Relaxed point defects in Sr2Al6O11 (Pnnm)

Each is one defect in a periodic cell, named by the atoms that it adds and removes. Nearby atoms may have rearranged, and its site needn't be the most stable one. Unless it was free, the lattice is the bulk crystal's, which may come from another functional.

One interstitial P atom (Al48O88PSr16, charge +2, atomic moments summing to 0.6 μB), loosely relaxed in r2SCAN:
153
Lattice="-4.8827 0 8.404 4.8827 0 8.404 0 21.9361 0" pbc="T T T"
O -0.759 1.056 1.361
O 0.756 20.928 1.369
Al 0.555 6.279 1.722
Al -0.584 15.668 1.735
O -0.106 4.695 2.183
O 0.116 17.213 2.226
O 0.045 7.598 2.721
Al 0.062 9.352 2.697
Al -0.033 12.606 2.696
O 0.03 14.34 2.661
Al -0.014 0.001 2.792
O 1.568 1.151 2.86
O -1.591 20.896 2.865
Al 2.437 0.002 4.197
O -0.849 0.99 4.192
Sr 0.525 3.009 4.22
O -2.074 4.238 4.212
Sr -2.285 7.712 4.218
O -0.824 9.759 4.203
Al -2.439 11.002 4.201
O 0.854 12.191 4.202
Sr 2.257 14.367 4.188
O 2.136 17.508 4.196
Sr -0.566 18.853 4.197
O 0.83 20.981 4.175
O 1.545 1.069 5.501
O -1.592 20.92 5.547
O -3.153 9.905 5.566
O 1.724 9.892 5.565
O 3.186 12.035 5.573
O -1.7 12.052 5.568
Al -0.007 21.926 5.593
Al 0.049 9.37 5.717
Al -0.034 12.618 5.703
O 0.017 14.353 5.719
Al -1.743 4.747 5.817
O -0.054 7.62 5.802
Al 3.046 4.655 5.889
Al -3.023 17.245 5.926
Al 1.854 17.237 5.914
O -0.047 4.736 6.151
O 0.113 17.214 6.173
O 2.354 6.21 6.295
O -2.58 6.152 6.37
O -2.321 15.711 6.414
O 2.563 15.702 6.391
Al 0.64 6.292 6.66
Al -0.581 15.67 6.673
Al -2.39 1.55 6.93
Al 2.454 1.571 6.868
O 2.466 3.339 6.891
O -2.434 18.571 6.887
O 2.446 18.556 6.882
Al -2.484 20.294 6.905
Al 2.394 20.281 6.895
O -0.717 1.1 7.037
Al -2.432 10.999 6.999
Al 2.454 10.985 6.998
O 0.741 20.896 7.022
O -2.259 3.436 7.08
O -0.856 9.947 7.078
O 4.025 9.9 7.072
O -4.014 12.017 7.07
O 0.88 12.037 7.066
O 1.601 1.217 8.403
O -3.324 1.338 8.403
Sr 4.558 3.262 8.403
Sr 0.438 3.456 8.403
P -2.511 4.42 8.403
O 0.444 6.423 8.402
O -4.6 6.582 8.403
Sr -1.777 8.009 8.404
Sr 3.023 7.995 8.403
O -3.253 9.99 8.402
O 1.61 9.998 8.402
Al -4.87 10.97 8.402
Al 0.011 11.013 8.402
O -1.604 11.984 8.402
O 3.288 11.951 8.402
Sr -3.039 14.036 8.402
Sr 1.872 14.035 8.402
O -0.284 15.491 8.403
O 4.567 15.495 8.403
Sr -0.207 18.478 8.403
Sr 4.658 18.452 8.403
O 3.284 20.704 8.403
O -1.601 20.756 8.403
Al 0.004 21.921 8.403
Al 4.824 21.884 8.403
O -2.259 3.436 9.726
O -0.856 9.948 9.727
O 4.025 9.901 9.733
O -4.014 12.018 9.735
O 0.88 12.037 9.739
O -0.717 1.1 9.769
Al -2.432 10.999 9.806
Al 2.453 10.985 9.807
O 0.741 20.896 9.784
Al -2.39 1.55 9.875
Al 2.454 1.571 9.938
O 2.466 3.339 9.915
O -2.434 18.571 9.918
O 2.446 18.556 9.923
Al -2.484 20.294 9.901
Al 2.394 20.281 9.91
Al 0.64 6.292 10.145
Al -0.581 15.67 10.133
O -2.581 6.152 10.437
O -2.321 15.711 10.391
O 2.562 15.702 10.414
O 2.354 6.21 10.509
O 0.113 17.214 10.633
O -0.047 4.736 10.655
Al 3.045 4.656 10.917
Al -3.023 17.245 10.879
Al 1.854 17.237 10.891
Al -1.744 4.746 10.989
O -0.056 7.62 11.001
Al 0.048 9.37 11.088
Al -0.034 12.618 11.101
O 0.016 14.353 11.087
O -3.153 9.905 11.238
O 1.724 9.891 11.24
O 3.186 12.034 11.232
O -1.7 12.052 11.237
Al -0.007 21.926 11.213
O 1.545 1.069 11.305
O -1.592 20.92 11.259
Al 2.437 0.002 12.609
O -0.849 0.99 12.614
Sr 0.525 3.009 12.586
O -2.073 4.237 12.594
Sr -2.286 7.712 12.587
O -0.825 9.758 12.602
Al -2.439 11.002 12.604
O 0.854 12.191 12.603
Sr 2.258 14.367 12.616
O 2.136 17.508 12.609
Sr -0.566 18.854 12.608
O 0.83 20.981 12.631
O 1.568 1.15 13.946
O -1.591 20.896 13.94
Al -0.014 0.001 14.014
O 0.046 7.597 14.084
Al 0.062 9.352 14.108
Al -0.033 12.606 14.109
O 0.032 14.341 14.145
O -0.106 4.695 14.623
O 0.117 17.213 14.579
Al 0.555 6.279 15.083
Al -0.583 15.668 15.07
O -0.759 1.056 15.445
O 0.756 20.928 15.436

One interstitial P atom (Al48O88PSr16, charge +4, atomic moments summing to 0.7 μB), loosely relaxed in r2SCAN:
153
Lattice="-4.8827 0 8.404 4.8827 0 8.404 0 21.9361 0" pbc="T T T"
O -0.682 1.082 1.341
O 0.773 20.887 1.343
P -0.53 6.927 1.533
O -0.727 8.48 1.473
Al -0.493 15.612 1.647
O 0.328 11.176 1.683
O 0.299 14.134 2.228
O 0.165 17.127 2.211
O -0.018 4.305 2.497
Al 0.126 9.603 2.651
Al -0.105 12.552 2.735
Al 1.096 5.568 2.841
O -1.536 20.898 2.822
Al 0.051 21.927 2.764
O 1.623 1.11 2.878
O 0.097 7.004 3.232
O -0.802 9.744 4.138
Sr 2.231 14.54 4.096
Sr -0.579 18.869 4.079
O 0.878 20.908 4.138
O -0.802 0.924 4.198
Al 2.449 10.959 4.244
O 0.809 12.12 4.208
O 2.196 17.394 4.161
Al -2.398 21.867 4.172
O -2.274 4.732 4.251
Sr -2.309 7.594 4.418
Sr 0.551 2.802 4.505
O 1.626 0.908 5.534
O -0.078 14.415 5.494
O -1.53 20.808 5.5
O -3.167 9.965 5.57
O 3.162 12.048 5.598
O -1.743 12.102 5.59
Al 0.037 21.818 5.576
Al 2.824 4.729 5.741
Al -0.004 9.403 5.705
O 1.72 9.868 5.661
Al -0.069 12.695 5.67
Al -3.029 17.279 5.894
Al 1.851 17.273 5.886
Al -2.068 4.73 6.02
O -0.319 7.705 6.034
O 2.09 6.282 6.114
O 0.109 17.223 6.126
O -0.351 4.775 6.362
O -2.346 15.729 6.413
O 2.523 15.706 6.369
O 2.238 3.326 6.555
O -2.833 6.215 6.65
Al -0.592 15.692 6.589
O -2.724 3.295 6.694
Al 0.437 6.277 6.683
Al 2.523 1.587 6.842
Al -2.39 1.569 6.89
O 2.431 18.544 6.903
O -2.452 18.556 6.9
Al -2.465 20.29 6.873
Al 2.433 20.281 6.869
O -0.686 1.107 6.996
Al -2.434 11.058 7.008
Al 2.395 11.139 7.03
O 0.757 20.839 7.019
O 4.006 10.028 7.107
O -0.851 10.079 7.067
O -4.031 12.128 7.121
O 0.841 12.177 7.073
Sr 2.575 8.146 7.712
Sr -1.808 7.925 8.316
Sr 1.946 14.243 8.348
O -0.299 15.328 8.312
O 4.56 15.505 8.311
Sr -0.16 18.586 8.319
O -3.225 1.236 8.427
O 1.667 1.242 8.369
Sr -4.685 3.241 8.447
Sr 0.234 3.255 8.42
O 0.553 6.631 8.431
O 4.436 6.551 8.364
O -3.291 9.989 8.368
Al -0.056 11.119 8.393
Sr -2.954 14.252 8.351
Sr 4.743 18.548 8.356
O -1.566 20.742 8.36
O 3.323 20.727 8.363
Al -4.863 21.914 8.383
Al 0.031 21.902 8.374
O 1.596 10.198 8.459
O -1.736 11.964 8.506
O 3.307 11.987 8.511
O -0.646 1.046 9.745
O -0.8 9.866 9.719
O 0.713 12.214 9.722
O 0.793 20.853 9.739
O -2.094 3.374 9.807
Al -2.383 10.794 9.84
Al 2.231 11.306 9.847
Al -2.3 1.614 9.918
Al 2.53 1.597 9.895
O 2.505 3.381 9.876
O -2.37 18.603 9.93
Al -2.445 20.332 9.869
Al 2.457 20.283 9.87
Al -0.572 15.693 10.036
O 2.617 18.551 9.954
Al 0.88 6.374 10.111
O -2.419 6.188 10.286
O 2.839 6.295 10.318
O -2.303 15.774 10.259
O 2.659 15.615 10.408
O 0.236 17.179 10.46
Al -1.526 4.706 10.713
O 0.194 4.879 10.688
Al 1.956 17.211 10.82
Al -2.989 17.28 10.834
Al 3.123 4.513 11.012
Al 0.185 9.414 11.085
Al -0.187 12.693 11.133
O 0.422 7.674 11.161
O 1.789 10.102 11.178
O -1.816 11.96 11.212
O -0.164 14.41 11.155
O -1.533 20.91 11.227
Al 0.058 21.918 11.172
O 1.622 1.075 11.277
O -3.025 9.653 11.308
O 3.063 12.215 11.275
O -2.468 4.749 12.333
Sr -1.994 7.644 12.479
Sr -0.542 18.871 12.473
O -0.789 0.964 12.603
O -0.754 9.798 12.588
Al 2.353 11.125 12.624
O 0.75 12.225 12.61
Sr 2.109 14.527 12.625
O 2.157 17.385 12.565
O 0.874 20.91 12.553
Al -2.391 21.882 12.574
Sr 0.685 2.881 12.806
O 1.635 0.936 13.929
O -1.52 20.823 13.903
Al 0.041 21.857 13.978
Al 0.049 9.445 14.135
Al -0.075 12.69 14.123
O -0.021 14.396 14.097
O -0.148 7.718 14.229
O -0.349 4.827 14.445
O 0.105 17.252 14.495
Al -0.613 15.75 15.007
Al 0.305 6.296 15.109
O -0.673 1.121 15.411
O 0.758 20.869 15.427
Al 0.022 11.047 16.687

One interstitial Fe atom (Al48FeO88Sr16, charge +2, atomic moments summing to 3.9 μB), loosely relaxed in r2SCAN:
153
Lattice="-4.8827 0 8.404 4.8827 0 8.404 0 21.9361 0" pbc="T T T"
O -0.766 1.075 1.365
O 0.732 20.912 1.374
Al 0.516 6.257 1.714
Al -0.585 15.673 1.734
O -0.151 4.722 2.235
O 0.119 17.213 2.215
Al 0.102 9.351 2.697
Al -0.027 12.603 2.699
O 0.03 14.336 2.655
Al -0.02 0.008 2.796
O 0.238 7.59 2.764
O 1.56 1.124 2.854
O -1.601 20.912 2.867
Al 2.425 0.011 4.193
O -0.862 1.011 4.195
Sr 0.545 2.998 4.176
O -2.201 4.475 4.221
Sr -2.282 7.708 4.245
O -0.812 9.727 4.191
Al -2.432 11.004 4.199
O 0.863 12.186 4.205
Sr 2.257 14.393 4.178
O 2.139 17.487 4.191
Sr -0.576 18.881 4.196
O 0.817 20.986 4.186
O 1.536 1.088 5.503
O -1.597 20.918 5.539
Al -0.02 0.005 5.598
O -3.122 9.92 5.57
O 1.724 9.863 5.566
O 3.203 12 5.583
O -1.687 12.06 5.56
Al 0.039 9.376 5.72
Al -0.021 12.63 5.704
O 0.014 14.362 5.705
Al -1.776 4.663 5.87
Al 2.989 4.71 5.899
O -0.17 7.629 5.879
Al 1.855 17.247 5.915
Al -3.02 17.253 5.936
O -0.06 4.743 6.118
O 0.115 17.221 6.182
O 2.33 6.29 6.329
O -2.316 15.718 6.432
O 2.563 15.707 6.389
Al 0.6 6.287 6.663
Al -0.571 15.675 6.679
O -2.575 5.998 6.763
Al -2.406 1.613 6.931
Al 2.446 1.593 6.871
O 2.454 3.366 6.881
O -2.434 18.584 6.885
O 2.454 18.569 6.871
Al -2.495 20.313 6.901
Al 2.388 20.299 6.897
O -0.736 1.095 7.039
O -2.33 3.411 6.992
Al -2.419 11.027 7.001
Al 2.466 10.97 7.001
O 0.732 20.901 7.024
O 4.036 9.846 7.074
O -0.834 10.001 7.077
O -4.015 12.003 7.068
O 0.905 12.052 7.063
O 1.595 1.234 8.403
O -3.34 1.289 8.403
Sr 4.618 3.224 8.404
Sr 0.328 3.358 8.403
Fe -2.573 4.798 8.404
O -4.727 6.449 8.404
O 0.384 6.382 8.403
Sr 2.94 7.985 8.405
Sr -1.672 8.111 8.405
O -3.231 9.994 8.404
O 1.602 9.997 8.404
Al -4.857 10.946 8.404
Al 0.027 11.06 8.404
O 3.307 11.915 8.404
O -1.596 12.018 8.404
Sr 1.913 14.044 8.403
Sr -3.044 14.051 8.402
O -0.265 15.464 8.403
O 4.549 15.464 8.404
Sr -0.214 18.512 8.403
Sr 4.665 18.502 8.404
O 3.277 20.722 8.403
O -1.611 20.752 8.403
Al -0.019 21.925 8.403
Al 4.843 21.908 8.403
O 4.036 9.847 9.734
O -0.834 10.001 9.731
O -4.015 12.005 9.739
O 0.905 12.053 9.745
O -0.735 1.094 9.767
O -2.33 3.41 9.816
Al -2.419 11.028 9.807
Al 2.466 10.97 9.806
O 0.732 20.901 9.782
Al -2.406 1.613 9.875
Al 2.446 1.593 9.936
O 2.453 3.366 9.927
O -2.436 18.584 9.92
O 2.453 18.569 9.934
Al -2.495 20.313 9.905
Al 2.388 20.299 9.909
O -2.575 5.997 10.044
Al 0.6 6.286 10.144
Al -0.572 15.675 10.128
O -2.317 15.718 10.374
O 2.562 15.707 10.417
O 2.33 6.29 10.479
O 0.114 17.221 10.625
O -0.06 4.742 10.689
Al -1.776 4.662 10.937
Al 2.989 4.71 10.909
O -0.171 7.628 10.927
Al 1.854 17.247 10.891
Al -3.021 17.253 10.87
Al 0.039 9.375 11.087
Al -0.022 12.63 11.104
O 0.012 14.363 11.104
Al -0.02 0.004 11.208
O -3.122 9.921 11.237
O 1.724 9.863 11.242
O 3.203 12 11.225
O -1.687 12.061 11.247
O 1.536 1.088 11.303
O -1.597 20.917 11.267
Al 2.425 0.011 12.613
O -0.862 1.01 12.611
Sr 0.546 2.998 12.63
O -2.201 4.475 12.586
Sr -2.282 7.708 12.562
O -0.813 9.727 12.617
Al -2.432 11.005 12.609
O 0.863 12.186 12.602
Sr 2.257 14.393 12.628
O 2.139 17.487 12.615
Sr -0.575 18.88 12.612
O 0.817 20.986 12.62
O -1.601 20.912 13.939
Al -0.02 0.008 14.01
O 1.559 1.124 13.952
O 0.238 7.59 14.043
Al 0.102 9.351 14.111
Al -0.027 12.603 14.108
O 0.034 14.336 14.155
O -0.151 4.722 14.572
O 0.121 17.213 14.593
Al 0.515 6.257 15.093
Al -0.584 15.673 15.073
O -0.766 1.075 15.441
O 0.732 20.912 15.433

One interstitial Fe atom (Al48FeO88Sr16, atomic moments summing to 2.2 μB), loosely relaxed in r2SCAN:
153
Lattice="-4.8827 0 8.404 4.8827 0 8.404 0 21.9361 0" pbc="T T T"
O -0.752 1.046 1.372
O 0.73 20.863 1.37
Al 0.577 6.261 1.685
Al -0.579 15.661 1.729
O -0.142 4.746 2.223
O 0.123 17.203 2.207
Al 0.071 9.317 2.698
Al -0.03 12.589 2.696
O 0.031 14.328 2.657
O 0.146 7.577 2.756
Al -0.008 21.926 2.799
O 1.57 1.049 2.862
O -1.584 20.875 2.874
Sr 0.583 3.045 4.137
O -0.841 0.984 4.196
O -2.139 4.451 4.216
O -0.834 9.735 4.196
Al -2.431 10.972 4.199
O 0.855 12.189 4.203
Sr 2.263 14.356 4.183
O 2.14 17.472 4.194
Sr -0.575 18.889 4.202
O 0.83 20.951 4.201
Al 2.437 21.933 4.199
Sr -2.262 7.588 4.291
O 1.565 1.064 5.521
O -1.579 20.88 5.532
Al -0.007 0.003 5.601
O -3.154 9.916 5.572
O 1.712 9.896 5.571
O -1.698 12.05 5.563
O 3.19 12.022 5.574
Al 0.042 9.358 5.713
Al -0.032 12.612 5.703
O 0.007 14.351 5.704
O -0.101 7.624 5.826
Al -1.78 4.674 5.912
Al 3.013 4.713 5.9
Al -3.019 17.241 5.932
Al 1.86 17.238 5.918
O -0.037 4.735 6.114
O 0.122 17.207 6.191
O 2.338 6.284 6.317
O -2.316 15.707 6.427
O 2.567 15.698 6.394
O -2.536 6.157 6.52
Al 0.612 6.283 6.661
Al -0.573 15.663 6.68
Al -2.405 1.614 6.911
Al 2.471 1.627 6.887
O -2.426 3.358 6.857
O 2.458 3.377 6.881
O -2.425 18.567 6.88
O 2.454 18.561 6.874
Al -2.484 20.304 6.899
Al 2.396 20.299 6.897
O -0.738 1.06 7.034
Al -2.43 10.989 7.002
Al 2.457 10.966 6.998
O 0.736 20.876 7.031
O 4.026 9.876 7.067
O -0.844 9.973 7.071
O -4.013 12.012 7.073
O 0.891 12.053 7.069
Al -0.002 0.002 8.403
O -3.307 1.22 8.403
O 1.596 1.229 8.403
Sr 4.847 3.316 8.403
Sr 0.262 3.441 8.402
Fe -2.536 4.931 8.403
O 0.503 6.502 8.403
O -4.679 6.67 8.403
Sr 2.93 7.937 8.403
Sr -1.744 7.972 8.403
O -3.244 9.988 8.403
O 1.605 10.006 8.403
Al -4.866 10.937 8.403
Al 0.015 11.02 8.403
O 3.301 11.931 8.402
O -1.6 11.993 8.403
Sr -3.038 14.01 8.402
Sr 1.904 14.014 8.402
O -0.273 15.438 8.402
O 4.557 15.44 8.403
Sr -0.192 18.54 8.402
Sr 4.687 18.535 8.402
O -1.598 20.717 8.403
O 3.284 20.705 8.403
Al 4.872 21.919 8.403
O 4.026 9.876 9.738
O -0.844 9.973 9.734
O -4.013 12.012 9.732
O 0.891 12.053 9.737
O -0.738 1.06 9.772
Al -2.43 10.989 9.804
Al 2.457 10.966 9.807
O 0.736 20.876 9.775
Al -2.405 1.614 9.896
Al 2.471 1.627 9.918
O -2.426 3.357 9.95
O 2.459 3.377 9.924
O -2.425 18.566 9.924
O 2.454 18.561 9.931
Al -2.484 20.303 9.906
Al 2.397 20.299 9.908
Al 0.613 6.282 10.145
Al -0.574 15.663 10.125
O -2.535 6.156 10.284
O -2.316 15.706 10.377
O 2.567 15.698 10.412
O 2.338 6.284 10.488
O 0.121 17.207 10.614
O -0.036 4.734 10.692
Al -1.779 4.674 10.894
Al 3.013 4.712 10.906
Al -3.019 17.241 10.873
Al 1.859 17.238 10.887
O -0.101 7.624 10.979
Al 0.042 9.358 11.093
Al -0.032 12.612 11.102
O 0.006 14.352 11.101
Al -0.007 0.003 11.205
O -3.154 9.916 11.233
O 1.713 9.896 11.234
O -1.698 12.049 11.243
O 3.19 12.022 11.231
O 1.565 1.064 11.285
O -1.579 20.88 11.274
Sr -2.263 7.588 12.513
O -0.841 0.984 12.61
O -2.138 4.451 12.59
O -0.834 9.735 12.609
Al -2.432 10.972 12.607
O 0.856 12.189 12.601
Sr 2.263 14.355 12.622
O 2.14 17.474 12.611
Sr -0.575 18.889 12.603
O 0.83 20.951 12.605
Al 2.437 21.934 12.607
Sr 0.582 3.046 12.668
O 1.57 1.05 13.944
O -1.583 20.875 13.932
O 0.146 7.577 14.049
Al -0.008 21.926 14.007
Al 0.071 9.318 14.107
Al -0.03 12.589 14.109
O 0.033 14.328 14.149
O -0.142 4.746 14.584
O 0.124 17.203 14.599
Al 0.577 6.261 15.12
Al -0.579 15.661 15.076
O -0.752 1.046 15.433
O 0.73 20.863 15.435

One interstitial Fe atom (Al48FeO88Sr16, charge -2), relaxed in r2SCAN:
153
Lattice="-4.8827 0 8.404 4.8827 0 8.404 0 21.9361 0" pbc="T T T"
O -0.732 1.023 1.384
O 0.741 20.843 1.371
Al 0.658 6.479 1.675
Al -0.598 15.675 1.739
O 0.111 17.215 2.224
O -0.035 4.833 2.284
Al 0.049 9.251 2.716
Al -0.075 12.59 2.712
O 0.002 14.342 2.667
Al 0.012 21.93 2.801
O 1.593 1.024 2.865
O -1.56 20.856 2.884
O 0.099 7.531 3.058
Al -2.426 0.008 4.2
O -0.814 0.965 4.204
Sr 0.565 3.098 4.15
O -2.068 4.274 4.188
O -0.871 9.766 4.223
Al 2.439 10.957 4.223
O 0.806 12.219 4.219
Sr 2.232 14.319 4.199
O 2.125 17.51 4.205
Sr -0.568 18.911 4.215
O 0.853 20.944 4.213
Sr -2.246 7.554 4.324
O 1.6 1.057 5.547
O -1.558 20.865 5.534
Al 0.018 0.012 5.609
O 1.659 9.943 5.591
O -3.213 9.974 5.574
O -1.754 12.102 5.571
O 3.129 12.077 5.582
Al 0.005 9.353 5.739
Al -0.075 12.617 5.718
O -0.002 14.365 5.73
Al -1.839 4.616 5.898
Al 3.123 4.717 5.899
Al -3.028 17.252 5.928
Al 1.856 17.253 5.926
O -0.091 7.644 5.992
O -0.083 4.661 6.115
O 2.311 6.243 6.242
O 0.118 17.219 6.2
O -2.5 6.134 6.371
O -2.329 15.717 6.417
O 2.555 15.712 6.397
Al 0.604 6.196 6.64
Al -0.593 15.68 6.688
Al -2.396 1.61 6.916
Al 2.517 1.673 6.902
O -2.411 3.329 6.912
O 2.534 3.405 6.906
O -2.423 18.564 6.886
O 2.454 18.57 6.884
Al -2.47 20.306 6.902
Al 2.417 20.315 6.9
O -0.731 1.032 7.034
O 3.988 9.944 7.033
Al -2.488 10.984 6.994
Al 2.402 10.969 7.004
O 0.752 20.868 7.04
O -0.894 10.021 7.073
O -4.055 12.054 7.1
O 0.841 12.083 7.094
Al -4.863 0.02 8.405
Al 0.03 0.021 8.405
O -3.283 1.171 8.404
O 1.615 1.244 8.403
Sr 0.226 3.469 8.401
Sr -4.641 3.661 8.397
O 0.442 6.15 8.399
O 4.841 6.178 8.4
Sr -1.656 7.839 8.4
Sr 2.852 7.839 8.403
Fe -4.255 8.236 8.384
O -3.35 10.007 8.419
O 1.56 10.031 8.416
Al -0.044 11.021 8.417
Al 4.82 10.99 8.414
O -1.678 11.991 8.415
O 3.239 11.966 8.416
Sr -3.072 14.006 8.407
Sr 1.854 14.012 8.407
O -0.305 15.469 8.414
O 4.547 15.477 8.412
Sr -0.163 18.568 8.41
Sr 4.71 18.564 8.408
O -1.581 20.695 8.407
O 3.3 20.701 8.406
O -4.056 12.057 9.733
O 0.843 12.089 9.736
O -0.731 1.034 9.775
O 3.99 9.946 9.799
O -0.894 10.03 9.766
Al -2.486 10.989 9.837
Al 2.401 10.971 9.826
O 0.752 20.869 9.77
Al -2.398 1.61 9.893
Al 2.516 1.671 9.906
O -2.422 3.328 9.902
O 2.529 3.403 9.903
O -2.428 18.562 9.926
O 2.446 18.568 9.926
Al -2.471 20.305 9.91
Al 2.415 20.314 9.911
Al -0.597 15.681 10.138
Al 0.6 6.199 10.161
O -2.5 6.132 10.437
O -2.336 15.716 10.402
O 2.549 15.712 10.42
O 2.304 6.24 10.564
O 0.113 17.22 10.624
O -0.086 4.661 10.684
O -0.103 7.65 10.787
Al -1.839 4.613 10.91
Al 3.119 4.716 10.906
Al -3.032 17.252 10.889
Al 1.853 17.254 10.891
Al 0.003 9.35 11.1
Al -0.076 12.619 11.111
O -0.013 14.368 11.104
Al 0.018 0.012 11.2
O 1.659 9.943 11.241
O 1.6 1.055 11.262
O -3.213 9.972 11.258
O -1.752 12.1 11.265
O 3.129 12.076 11.251
O -1.557 20.864 11.278
Sr -2.243 7.555 12.479
Al -2.426 0.008 12.61
O -0.814 0.966 12.605
O -2.071 4.276 12.619
O -0.865 9.753 12.624
Al 2.422 10.966 12.613
O 0.807 12.22 12.608
Sr 2.23 14.323 12.624
O 2.127 17.508 12.612
Sr -0.569 18.911 12.606
O 0.853 20.945 12.598
Sr 0.563 3.1 12.652
O 0.119 7.491 13.658
O 1.593 1.028 13.944
O -1.56 20.859 13.927
Al 0.013 21.933 14.009
Al -0.072 12.581 14.119
Al 0.073 9.189 14.151
O 0.012 14.334 14.167
O -0.031 4.832 14.52
O 0.116 17.211 14.595
Al 0.65 6.501 15.107
Al -0.593 15.672 15.083
O -0.732 1.023 15.426
O 0.741 20.844 15.438

One interstitial Fe atom (Al48FeO88Sr16, charge -1, atomic moments summing to 1.2 μB), loosely relaxed in r2SCAN:
153
Lattice="-4.8827 0 8.404 4.8827 0 8.404 0 21.9361 0" pbc="T T T"
O -0.729 1.044 1.384
O 0.739 20.857 1.372
Al -0.595 15.674 1.735
Al 0.624 6.409 1.763
O 0.112 17.212 2.219
O -0.068 4.804 2.275
Al 0.046 9.261 2.708
Al -0.069 12.592 2.705
O 0.014 14.336 2.654
Al 0.009 21.931 2.802
O 1.589 1.038 2.87
O -1.564 20.866 2.881
O 0.094 7.535 3.054
Al -2.431 0.004 4.203
O -0.821 0.971 4.206
Sr 0.562 3.059 4.174
O -2.093 4.305 4.206
O -0.869 9.76 4.217
Al 2.426 10.973 4.214
O 0.812 12.21 4.212
Sr 2.226 14.349 4.191
O 2.129 17.486 4.202
Sr -0.574 18.908 4.213
O 0.849 20.946 4.211
Sr -2.242 7.578 4.32
O 1.593 1.061 5.544
O -1.564 20.873 5.536
Al 0.014 0.006 5.609
O 1.67 9.932 5.582
O -3.205 9.952 5.574
O -1.747 12.087 5.568
O 3.139 12.061 5.581
Al 0.012 9.364 5.729
Al -0.072 12.623 5.709
O -0.01 14.365 5.715
Al -1.846 4.632 5.913
Al 3.089 4.699 5.894
Al -3.028 17.251 5.933
Al 1.856 17.251 5.926
O -0.083 7.652 6.008
O -0.092 4.68 6.13
O 0.118 17.215 6.203
O 2.326 6.248 6.263
O -2.516 6.162 6.38
O -2.331 15.715 6.429
O 2.554 15.707 6.4
Al 0.615 6.199 6.643
Al -0.592 15.677 6.687
Al -2.396 1.613 6.914
Al 2.508 1.661 6.904
O -2.424 3.342 6.915
O 2.502 3.4 6.903
O -2.426 18.568 6.885
O 2.456 18.57 6.881
Al -2.475 20.309 6.904
Al 2.412 20.314 6.902
O -0.729 1.048 7.035
O 3.983 9.914 7.047
Al -2.482 10.987 6.987
Al 2.402 10.973 6.999
O 0.747 20.871 7.041
O -0.892 10.01 7.071
O -4.058 12.026 7.091
O 0.84 12.076 7.085
Al -4.87 0.019 8.407
Al 0.02 0.015 8.407
O -3.288 1.195 8.406
O 1.609 1.243 8.406
Sr 0.217 3.438 8.405
Sr -4.63 3.582 8.404
O 0.469 6.216 8.406
O -4.739 6.262 8.408
Sr -1.514 7.897 8.405
Sr 2.835 7.874 8.404
Fe -4.17 8.173 8.403
O -3.346 9.961 8.411
O 1.552 10.017 8.41
Al -0.043 11.036 8.411
Al 4.82 10.994 8.409
O -1.685 11.976 8.41
O 3.237 11.953 8.41
Sr -3.067 14.015 8.407
Sr 1.87 14.026 8.407
O -0.299 15.444 8.411
O 4.544 15.459 8.41
Sr -0.17 18.569 8.409
Sr 4.706 18.566 8.408
O -1.586 20.708 8.407
O 3.296 20.711 8.407
O -4.059 12.027 9.729
O 0.84 12.079 9.735
O -0.729 1.049 9.778
O 3.983 9.915 9.772
O -0.892 10.012 9.751
Al -2.481 10.988 9.833
Al 2.401 10.975 9.821
O 0.747 20.872 9.773
Al -2.397 1.613 9.899
Al 2.508 1.66 9.909
O -2.431 3.342 9.904
O 2.498 3.399 9.909
O -2.43 18.567 9.927
O 2.45 18.569 9.93
Al -2.475 20.309 9.911
Al 2.411 20.313 9.912
Al -0.595 15.678 10.134
Al 0.615 6.2 10.169
O -2.519 6.163 10.432
O -2.335 15.715 10.387
O 2.551 15.707 10.416
O 2.325 6.247 10.551
O 0.114 17.216 10.617
O -0.095 4.681 10.68
O -0.088 7.653 10.796
Al -1.847 4.633 10.9
Al 3.086 4.696 10.919
Al -3.031 17.252 10.882
Al 1.853 17.251 10.889
Al 0.012 9.363 11.093
Al -0.073 12.623 11.112
O -0.018 14.366 11.109
Al 0.013 0.007 11.204
O 1.67 9.933 11.238
O -3.205 9.95 11.246
O 3.139 12.06 11.239
O 1.593 1.061 11.269
O -1.747 12.085 11.254
O -1.563 20.871 11.278
Sr -2.241 7.578 12.494
Al -2.431 0.004 12.611
O -0.821 0.972 12.607
Sr 0.56 3.061 12.638
O -2.092 4.309 12.608
O -0.868 9.756 12.607
Al 2.422 10.976 12.607
O 0.813 12.21 12.607
Sr 2.225 14.35 12.626
O 2.13 17.485 12.613
Sr -0.574 18.908 12.607
O 0.848 20.947 12.602
O 0.101 7.523 13.727
O 1.589 1.04 13.943
O -1.564 20.868 13.932
Al 0.009 21.933 14.011
Al 0.053 9.243 14.12
Al -0.068 12.59 14.115
O 0.021 14.334 14.17
O -0.065 4.809 14.541
O 0.116 17.21 14.6
Al 0.625 6.422 15.047
Al -0.593 15.674 15.083
O -0.729 1.045 15.429
O 0.739 20.857 15.441
